Relaxed surfaces of Ca2Be3N3F (Cmce)

Miller indices refer to the conventional cell with roughly a = 25.8 Å, b = 5.5 Å, c = 5.5 Å. A slab's termination, or an adsorbate's site, needn't be the most stable one. Unless it was free, the lattice is the bulk crystal's, which may come from another functional.

A (100) slab (12 Be, 8 Ca, 4 F and 12 N atoms), relaxed in r2SCAN:
36
Lattice="5.521 0 0 0 5.5331 0 0 0 28.0032" pbc="T T F"
F 4.101 1.345 7.798
F 1.42 4.188 7.798
Ca 0 0 8.806
Ca 2.76 2.767 8.809
N 1.816 0.94 10.399
N 3.705 4.593 10.399
Be 3.463 0.707 10.497
Be 2.058 4.826 10.497
Be 0.691 2.072 10.621
Be 4.83 3.462 10.621
N 4.582 1.832 10.72
N 0.939 3.701 10.72
Ca 0 0 12.29
Ca 2.76 2.767 12.292
Be 2.068 0.696 14.002
N 3.698 0.932 14.002
N 0.942 1.829 14.002
Be 4.825 2.067 14.002
Be 0.695 3.466 14.002
N 4.579 3.704 14.002
N 1.823 4.601 14.002
Be 3.453 4.837 14.002
Ca 0 0 15.713
Ca 2.76 2.767 15.711
N 4.582 1.832 17.284
N 0.939 3.701 17.284
Be 0.691 2.072 17.382
Be 4.83 3.462 17.382
Be 3.463 0.707 17.506
Be 2.058 4.826 17.506
N 1.816 0.94 17.605
N 3.705 4.593 17.605
Ca 0 0 19.197
Ca 2.76 2.767 19.194
F 4.101 1.345 20.205
F 1.42 4.188 20.205

A (100) slab (12 Be, 8 Ca, 4 F and 12 N atoms), relaxed in r2SCAN with the first 18 atoms held:
36
Lattice="5.521 0 0 0 5.5331 0 0 0 26.2385" pbc="T T F"
Be 0.694 0.698 10.927
N 4.581 0.935 10.927
N 1.821 1.832 10.927
Be 3.455 2.068 10.927
Be 2.066 3.465 10.927
N 3.7 3.701 10.927
N 0.939 4.598 10.927
Be 4.827 4.835 10.927
Ca 2.76 0 12.638
Ca 0 2.767 12.638
Be 4.826 0.7 14.337
N 0.94 0.933 14.345
N 3.7 1.834 14.345
Be 2.066 2.067 14.337
Be 3.455 3.466 14.337
N 1.821 3.699 14.345
N 4.581 4.601 14.345
Be 0.695 4.833 14.337
Be 4.809 0.712 7.387
Be 2.048 2.054 7.387
Be 3.473 3.479 7.387
Be 0.712 4.821 7.387
N 0.927 0.926 7.616
N 3.687 1.84 7.616
N 1.834 3.693 7.616
N 4.594 4.607 7.616
Ca 2.76 0 9.071
Ca 0 2.767 9.071
Ca 2.76 0 15.989
Ca 0 2.767 15.989
F 1.395 1.399 17.466
F 4.155 1.367 17.466
F 4.126 4.134 17.466
F 1.366 4.166 17.466
Ca 0 0 18.608
Ca 2.76 2.767 18.608
